Relaxed structures: P4/mmm FePd(001) on Pm-3m NbRh3(100)

2 cells of FePd(001) on 1 of NbRh3(100), with [1-10] along [010]; the film is strained by +1.1% and +1.1% in the plane and −1.2% along its normal. The learned potential PET-MAD placed the film on the substrate, for up to three pairs of terminations. DFT then relaxed up to 6 Å on each side of the interface, with the rest of the substrate held and the rest of the film rigid, and the same atoms of each slab alone.

The interface (8 Fe, 3 Nb, 8 Pd and 9 Rh atoms), relaxed in r2SCAN+rVV10:
28
Lattice="3.8597 0 0 0 3.8597 0 0 0 38.4" pbc="T T F"
Rh 1.93 1.93 7.123
Nb 0.002 3.859 7.17
Rh 1.928 0 8.982
Rh 3.859 1.928 8.981
Rh 1.93 1.93 10.931
Nb 3.859 0.001 10.97
Rh 1.93 0 12.856
Rh 0 1.93 12.856
Nb 0 0 14.803
Rh 1.93 1.93 14.79
Rh 1.93 0 16.707
Rh 0 1.93 16.707
Fe 0 0 18.435
Fe 1.929 1.93 18.439
Pd 1.929 0 20.255
Pd 3.859 1.93 20.255
Fe 3.859 0 22.103
Fe 1.929 1.93 22.109
Pd 1.929 0 23.953
Pd 3.859 1.93 23.953
Fe 3.859 0 25.792
Fe 1.929 1.93 25.792
Pd 1.929 0 27.631
Pd 3.859 1.93 27.631
Fe 3.859 0 29.469
Fe 1.929 1.93 29.469
Pd 1.929 0 31.307
Pd 3.859 1.93 31.307

The slab of Pm-3m NbRh3(100) alone (3 Nb and 9 Rh atoms), relaxed in r2SCAN+rVV10:
12
Lattice="3.8597 0 0 0 3.8597 0 0 0 23.04" pbc="T T F"
Rh 1.93 1.93 6.795
Nb 0.002 3.859 6.842
Rh 1.928 0 8.654
Rh 3.859 1.928 8.653
Nb 3.859 0.001 10.642
Rh 1.93 1.93 10.603
Rh 1.93 0 12.51
Rh 0 1.93 12.51
Rh 1.93 1.93 14.438
Nb 0 0 14.543
Rh 1.93 0 16.282
Rh 0 1.931 16.282

The strained slab of P4/mmm FePd(001) alone (8 Fe and 8 Pd atoms), relaxed in r2SCAN+rVV10:
16
Lattice="3.8597 0 0 0 3.8597 0 0 0 25.92" pbc="T T F"
Fe 0 0 6.525
Fe 1.93 1.93 6.525
Pd 1.93 0 8.341
Pd 0 1.93 8.341
Fe 0 0 10.195
Fe 1.93 1.93 10.195
Pd 1.93 0 12.041
Pd 0 1.93 12.041
Fe 0 0 13.879
Fe 1.93 1.93 13.879
Pd 1.93 0 15.718
Pd 0 1.93 15.718
Fe 0 0 17.556
Fe 1.93 1.93 17.556
Pd 1.93 0 19.395
Pd 0 1.93 19.395

The interface (8 Fe, 3 Nb, 8 Pd and 9 Rh atoms), relaxed in r2SCAN+rVV10:
28
Lattice="3.8597 0 0 0 3.8597 0 0 0 38.4" pbc="T T F"
Rh 0.002 1.93 7.077
Rh 1.933 3.857 7.077
Nb 0 3.859 8.834
Rh 1.93 1.929 8.875
Rh 0.001 1.929 10.81
Rh 1.929 3.859 10.811
Rh 1.93 1.929 12.717
Nb 0 3.859 12.683
Rh 0 1.928 14.651
Rh 1.93 3.858 14.651
Nb 0 3.858 16.449
Rh 1.93 1.928 16.618
Fe 0 1.924 18.506
Fe 1.931 3.855 18.506
Pd 1.93 1.923 20.332
Pd 0.001 3.853 20.34
Fe 0.001 1.923 22.175
Fe 1.931 3.853 22.175
Pd 1.931 1.923 24.019
Pd 0.001 3.853 24.019
Fe 0.001 1.923 25.857
Fe 1.931 3.853 25.857
Pd 1.931 1.923 27.696
Pd 0.001 3.853 27.696
Fe 0.001 1.923 29.534
Fe 1.931 3.853 29.534
Pd 1.931 1.923 31.373
Pd 0.001 3.853 31.373

The slab of Pm-3m NbRh3(100) alone (3 Nb and 9 Rh atoms), relaxed in r2SCAN+rVV10:
12
Lattice="3.8597 0 0 0 3.8597 0 0 0 23.04" pbc="T T F"
Rh 0.002 1.93 6.794
Rh 1.933 3.857 6.794
Rh 1.93 1.929 8.592
Nb 0 3.859 8.551
Rh 0.001 1.929 10.527
Rh 1.929 3.859 10.528
Rh 1.93 1.929 12.442
Nb 0 3.859 12.393
Rh 0 1.929 14.4
Rh 1.93 3.859 14.4
Nb 3.859 3.859 16.143
Rh 1.93 1.93 16.321
